Relaxed structures: Fr2PdBr6

In Fr2PdBr6, one Pd atom in 4 was replaced by Co or Cu. All runs used one cell of 36 atoms, in which the atoms and the lattice relaxed.

Fr2PdBr6 (Fm-3m), relaxed in r2SCAN:
{"group": "Fm-3m", "cell": {"a": 10.937}, "sites": [["Br", "24e", 0, 0, 0.2283], ["Fr", "8c", 0.25, 0.25, 0.25], ["Pd", "4a", 0, 0, 0]]}

Fr2PdBr6 (Fm-3m), relaxed in PBEsol:
{"group": "Fm-3m", "cell": {"a": 10.725}, "sites": [["Br", "24e", 0, 0, 0.2308], ["Fr", "8c", 0.25, 0.25, 0.25], ["Pd", "4a", 0, 0, 0]]}

Fr2PdBr6 (Fm-3m), relaxed in r2SCAN+rVV10:
{"group": "Fm-3m", "cell": {"a": 10.709}, "sites": [["Br", "24e", 0, 0, 0.233], ["Fr", "8c", 0.25, 0.25, 0.25], ["Pd", "4a", 0, 0, 0]]}

Co substituting for Pd in Fr2PdBr6 (Fm-3m), 1 in 4, spin-polarized, relaxed in r2SCAN:
{"group": "Pm-3m", "cell": {"a": 10.913}, "sites": [["Br", "6e", 0, 0, 0.2211], ["Br", "6f", 0.2288, 0.5, 0.5], ["Br", "12h", 0, 0.2712, 0.5], ["Co", "1a", 0, 0, 0], ["Fr", "8g", 0.2493, 0.2493, 0.2493], ["Pd", "3c", 0, 0.5, 0.5]]}

Co substituting for Pd in Fr2PdBr6 (Fm-3m), 1 in 4, spin-polarized, relaxed in PBEsol:
{"group": "Pm-3m", "cell": {"a": 10.7}, "sites": [["Br", "6e", 0, 0, 0.2229], ["Br", "6f", 0.2313, 0.5, 0.5], ["Br", "12h", 0, 0.2687, 0.5], ["Co", "1a", 0, 0, 0], ["Fr", "8g", 0.2493, 0.2493, 0.2493], ["Pd", "3c", 0, 0.5, 0.5]]}

Co substituting for Pd in Fr2PdBr6 (Fm-3m), 1 in 4, spin-polarized, relaxed in r2SCAN+rVV10:
{"group": "Pm-3m", "cell": {"a": 10.684}, "sites": [["Br", "6e", 0, 0, 0.2257], ["Br", "6f", 0.2333, 0.5, 0.5], ["Br", "12h", 0, 0.2664, 0.5], ["Co", "1a", 0, 0, 0], ["Fr", "8g", 0.2495, 0.2495, 0.2495], ["Pd", "3c", 0, 0.5, 0.5]]}

Co substituting for Pd in Fr2PdBr6 (Fm-3m), 1 in 4, spin-polarized, relaxed in HSE06:
{"group": "Pm-3m", "cell": {"a": 11.08}, "sites": [["Br", "6e", 0, 0, 0.2162], ["Br", "6f", 0.2236, 0.5, 0.5], ["Br", "12h", 0, 0.2767, 0.5], ["Co", "1a", 0, 0, 0], ["Fr", "8g", 0.2494, 0.2494, 0.2494], ["Pd", "3c", 0, 0.5, 0.5]]}

Cu substituting for Pd in Fr2PdBr6 (Fm-3m), 1 in 4, spin-polarized, relaxed in r2SCAN:
{"group": "Pm-3m", "cell": {"a": 10.897}, "sites": [["Br", "6e", 0, 0, 0.2295], ["Br", "6f", 0.2293, 0.5, 0.5], ["Br", "12h", 0, 0.271, 0.5], ["Cu", "1a", 0, 0, 0], ["Fr", "8g", 0.2495, 0.2495, 0.2495], ["Pd", "3c", 0, 0.5, 0.5]]}

Cu substituting for Pd in Fr2PdBr6 (Fm-3m), 1 in 4, spin-polarized, relaxed in PBEsol:
{"group": "Pm-3m", "cell": {"a": 10.675}, "sites": [["Br", "6e", 0, 0, 0.2311], ["Br", "6f", 0.2318, 0.5, 0.5], ["Br", "12h", 0, 0.2679, 0.5], ["Cu", "1a", 0, 0, 0], ["Fr", "8g", 0.2492, 0.2492, 0.2492], ["Pd", "3c", 0, 0.5, 0.5]]}

Cu substituting for Pd in Fr2PdBr6 (Fm-3m), 1 in 4, spin-polarized, relaxed in r2SCAN+rVV10:
{"group": "Pm-3m", "cell": {"a": 10.673}, "sites": [["Br", "6e", 0, 0, 0.2343], ["Br", "6f", 0.2338, 0.5, 0.5], ["Br", "12h", 0, 0.2663, 0.5], ["Cu", "1a", 0, 0, 0], ["Fr", "8g", 0.2493, 0.2493, 0.2493], ["Pd", "3c", 0, 0.5, 0.5]]}
